Relaxed crystal structures

Hf3SiO8 (P-43m), relaxed in HSE06:
{"group": "P-43m", "cell": {"a": 4.996}, "sites": [["Hf", "3c", 0, 0.5, 0.5], ["Si", "1a", 0, 0, 0], ["O", "4e", 0.1931, 0.1931, 0.1931], ["O", "4e", 0.6959, 0.6959, 0.6959]]}

Hf3SiO8 (C2), relaxed in HSE06:
{"group": "I2", "cell": {"a": 4.957, "b": 4.919, "c": 10.41, "beta": 92.54}, "sites": [["Hf", "2a", 0, 0, 0], ["Hf", "4c", -0.006, 0.4818, 0.2522], ["Si", "2b", 0, 0.0051, 0.5], ["O", "4c", 0.1984, 0.1934, 0.1605], ["O", "4c", 0.8217, 0.8105, 0.1628], ["O", "4c", 0.1905, 0.2114, 0.4164], ["O", "4c", 0.79, 0.8024, 0.4166]]}
